Relaxed crystal structures

ScTe2 (P-3m1), relaxed in r2SCAN+D4:
{"group": "P-3m1", "cell": {"a": 4.007, "c": 6.576}, "sites": [["Sc", "1a", 0, 0, 0], ["Te", "2d", "1/3", "2/3", 0.2631]]}

Ra2N (P-3m1), relaxed in r2SCAN+D4:
{"group": "P-3m1", "cell": {"a": 4.131, "c": 7.813}, "sites": [["N", "1a", 0, 0, 0], ["Ra", "2d", "1/3", "2/3", 0.1981]]}

Ra2P (P-3m1), relaxed in r2SCAN+D4:
{"group": "P-3m1", "cell": {"a": 4.766, "c": 8.372}, "sites": [["P", "1a", 0, 0, 0], ["Ra", "2d", "1/3", "2/3", 0.2113]]}

Ra2S (P-3m1), relaxed in r2SCAN+D4:
{"group": "P-3m1", "cell": {"a": 4.595, "c": 8.094}, "sites": [["S", "1a", 0, 0, 0], ["Ra", "2d", "1/3", "2/3", 0.2394]]}

Ra2P (R-3m), relaxed in r2SCAN+D4:
{"group": "R-3m", "cell": {"a": 4.77, "c": 24.967}, "sites": [["P", "3a", 0, 0, 0], ["Ra", "6c", 0, 0, 0.2625]]}

Ra2P (I4/mmm), relaxed in r2SCAN+D4:
{"group": "I4/mmm", "cell": {"a": 5.16, "c": 17.904}, "sites": [["Ra", "4c", 0, 0.5, 0], ["Ra", "4e", 0, 0, 0.3139], ["P", "4e", 0, 0, 0.131]]}

Ra2P (I-42d), relaxed in r2SCAN+D4:
{"group": "I-42d", "cell": {"a": 10.001, "c": 10.456}, "sites": [["Ra", "16e", 0.0655, 0.3095, 0.927], ["P", "8d", 0.3761, 0.25, 0.125]]}
